Relaxed crystal structures

YIn7N8 (Cm), relaxed in r2SCAN:
{"group": "Cm", "cell": {"a": 11.462, "b": 7.158, "c": 8.443, "beta": 132.72}, "sites": [["Y", "2a", 0, 0, 0], ["In", "2a", 0.0883, 0, 0.6674], ["In", "2a", 0.5041, 0, 0.0045], ["In", "2a", 0.5807, 0, 0.6647], ["In", "4b", 0.2509, 0.253, 0.5008], ["In", "4b", 0.3374, 0.2477, 0.1703], ["N", "2a", 0.1958, 0, 0.9996], ["N", "2a", 0.2788, 0, 0.6682], ["N", "2a", 0.6953, 0, 0.0024], ["N", "2a", 0.7673, 0, 0.6598], ["N", "4b", 0.0273, 0.2558, 0.1726], ["N", "4b", 0.4417, 0.2519, 0.5019]]}

ScIn7N8 (Cm), relaxed in r2SCAN:
{"group": "Cm", "cell": {"a": 11.368, "b": 7.083, "c": 8.362, "beta": 132.82}, "sites": [["Sc", "2a", 0, 0, 0], ["In", "2a", 0.0836, 0, 0.668], ["In", "2a", 0.5012, 0, 0.0006], ["In", "2a", 0.5851, 0, 0.6663], ["In", "4b", 0.2497, 0.2503, 0.4989], ["In", "4b", 0.3341, 0.2487, 0.1657], ["N", "2a", 0.1855, 0, 1.0005], ["N", "2a", 0.2737, 0, 0.6669], ["N", "2a", 0.6915, 0, -0.0001], ["N", "2a", 0.7799, 0, 0.6731], ["N", "4b", 0.0238, 0.2452, 0.1626], ["N", "4b", 0.4409, 0.2496, 0.4994]]}

YGa7N8 (Cm), relaxed in r2SCAN:
{"group": "Cm", "cell": {"a": 10.56, "b": 6.506, "c": 7.715, "beta": 132.81}, "sites": [["Y", "2a", 0, 0, 0], ["Ga", "2a", 0.0916, 0, 0.6716], ["Ga", "2a", 0.5043, 0, 0.0135], ["Ga", "2a", 0.5765, 0, 0.6678], ["Ga", "4b", 0.2503, 0.255, 0.5055], ["Ga", "4b", 0.341, 0.2476, 0.1799], ["N", "2a", 0.2103, 0, 1.0047], ["N", "2a", 0.2794, 0, 0.6732], ["N", "2a", 0.6945, 0, 0.0091], ["N", "2a", 0.7477, 0, 0.6442], ["N", "4b", 0.0288, 0.2674, 0.1898], ["N", "4b", 0.4396, 0.2538, 0.5091]]}
